Relaxed point defects in SnMg22Te24 (P1)

Each is one defect in a periodic cell, named by the atoms that it adds and removes. Nearby atoms may have rearranged, and its site needn't be the most stable one. Unless it was free, the lattice is the bulk crystal's, which may come from another functional.

One interstitial Ag atom (AgMg44Sn2Te48), relaxed in r2SCAN+rVV10 with the lattice free:
95
Lattice="0.0004 5.2932 7.4045 -0.0059 0.1127 22.2773 27.2487 8.0084 22.2381" pbc="T T T"
Mg 0.164 2.488 3.832
Te 2.307 1.1 4.617
Mg 2.402 1.513 7.291
Te 0.069 0.16 8.408
Te 2.264 4.014 8.611
Mg 6.709 3.961 11.131
Mg 11.302 4.022 11.097
Te 0.193 2.777 11.836
Te 4.335 2.822 11.862
Te 9.053 2.7 12.037
Te 6.806 6.617 12.018
Mg 4.563 2.826 14.582
Sn 0.119 2.792 14.654
Mg 9.021 2.715 14.821
Mg 6.789 6.674 14.795
Mg 11.314 6.668 14.802
Te 9.063 5.346 15.746
Te 13.616 5.366 15.728
Te 18.173 5.373 15.725
Te 2.318 1.454 15.783
Te 4.526 5.365 15.758
Mg 9.042 5.363 18.534
Mg 13.593 5.382 18.515
Mg 18.145 5.385 18.511
Ag 2.351 1.462 18.59
Mg 0.072 5.354 18.649
Mg 4.558 5.485 18.564
Te 13.607 8.014 19.427
Te 18.164 8.018 19.424
Te 6.783 4.043 19.462
Te 2.31 4.074 19.47
Te 11.344 4.06 19.453
Mg 2.362 4.11 22.188
Mg 6.774 4.086 22.242
Mg 11.319 4.079 22.238
Mg 13.59 8.027 22.214
Mg 18.157 8.034 22.211
Mg 22.709 8.075 22.178
Te 6.719 6.726 23.141
Te 15.894 6.723 23.143
Te 20.471 6.736 23.133
Te 4.521 2.765 23.238
Te 9.058 2.77 23.173
Te 11.329 6.712 23.15
Te 0.036 2.824 23.268
Mg 6.732 6.706 25.943
Mg 11.32 6.724 25.936
Mg 15.87 6.735 25.931
Mg 20.43 6.746 25.922
Mg 22.716 10.667 25.928
Mg 9.033 2.779 25.962
Mg 4.449 2.718 26.056
Te 0.028 5.334 26.712
Te 24.983 9.344 26.845
Te 15.889 9.366 26.849
Te 20.44 9.373 26.846
Te 4.529 5.352 26.909
Te 9.054 5.42 26.855
Te 13.616 5.418 26.868
Te 18.171 5.433 26.857
Sn 0.173 5.427 29.569
Mg 9.027 5.434 29.642
Mg 18.152 5.448 29.644
Mg 15.871 9.382 29.636
Mg 20.432 9.391 29.631
Mg 25.009 9.36 29.609
Mg 4.504 5.435 29.666
Mg 13.588 5.432 29.655
Te 25.019 12.033 30.545
Te 6.781 4.118 30.605
Te 11.322 4.124 30.584
Te 13.615 8.065 30.572
Te 18.172 8.08 30.564
Te 22.733 8.097 30.574
Mg 18.141 8.093 33.35
Mg 13.589 8.079 33.358
Mg 22.704 8.077 33.363
Mg 25.051 11.993 33.395
Te 22.727 10.722 34.237
Te 11.332 6.767 34.293
Te 15.888 6.776 34.286
Te 20.432 6.782 34.282
Mg 22.698 10.778 37.015
Mg 15.868 6.791 37.072
Mg 20.42 6.804 37.066
Te 15.895 9.425 37.985
Te 20.462 9.441 37.974
Te 25.014 9.441 37.972
Mg 15.861 9.438 40.772
Mg 20.409 9.449 40.762
Mg 24.993 9.44 40.808
Te 22.706 8.136 41.674
Te 24.988 12.063 41.695
Mg 24.995 12.058 44.46
Te 22.719 10.802 45.414
